Relaxed structures from a DFT study of the Al-terminated θ-CuAl2(110) / 8.2 Cl atoms per nm² / Al2-terminated θ-CuAl2(110) junction

They can include metastable forms and reference structures, such as a clean host or a free molecule. Learned potentials proposed many of the starting structures, and made any amorphous part.

One of the parted halves (Al36Cl4Cu18), relaxed in r2SCAN with the first 27 atoms held:
58
Lattice="8.357 0 0 -4.0471 7.3117 0 0 0 42" pbc="T T F"
Cu 7.539 1.12 28.961
Cu 5.472 2.338 28.961
Cu 3.405 3.557 28.961
Cu 1.337 4.775 28.961
Cu -0.73 5.994 28.961
Cu -2.798 7.213 28.961
Al 1.293 2.338 29.732
Al 5.516 4.775 29.732
Al 1.381 7.213 29.732
Al 4.047 2.284 31.083
Al 6.897 2.393 31.083
Al -0.088 4.721 31.083
Al 2.762 4.83 31.083
Al 4.135 7.158 31.083
Al -1.373 7.267 31.083
Al 1.293 2.338 32.435
Al 5.516 4.775 32.435
Al 1.381 7.213 32.435
Cu 7.539 1.12 33.205
Cu 5.472 2.338 33.205
Cu 3.405 3.557 33.205
Cu 1.337 4.775 33.205
Cu -0.73 5.994 33.205
Cu -2.798 7.213 33.205
Al 3.361 1.12 33.975
Al -0.774 3.557 33.975
Al 3.448 5.994 33.975
Cl 5.259 4.343 19.597
Cl 7.302 1.298 20.964
Cl 1.608 4.651 20.964
Cl 3.562 1.464 21.415
Al -2.618 5.153 21.485
Al -1.418 7.191 22.533
Al -0.085 4.818 22.564
Al 4.217 7.207 22.565
Al -1.413 2.636 22.81
Al 2.951 4.989 22.81
Al 5.472 4.702 24.124
Al 1.241 2.384 24.217
Al 1.446 7.189 24.217
Cu 7.547 1.125 24.738
Cu 1.338 4.785 24.738
Cu -0.722 6.021 24.677
Cu -2.779 7.234 24.677
Cu 5.464 2.298 24.768
Cu 3.373 3.531 24.768
Al 3.36 1.119 25.505
Al -0.817 3.601 25.616
Al 3.507 5.978 25.616
Al -2.138 5.969 26.847
Al 6.128 1.056 26.881
Al 0.621 1.171 26.862
Al 1.965 3.51 26.881
Al 4.83 3.613 26.86
Al 0.685 6.059 26.862
Al 3.356 1.111 28.194
Al -0.773 3.559 28.251
Al 3.45 5.996 28.251
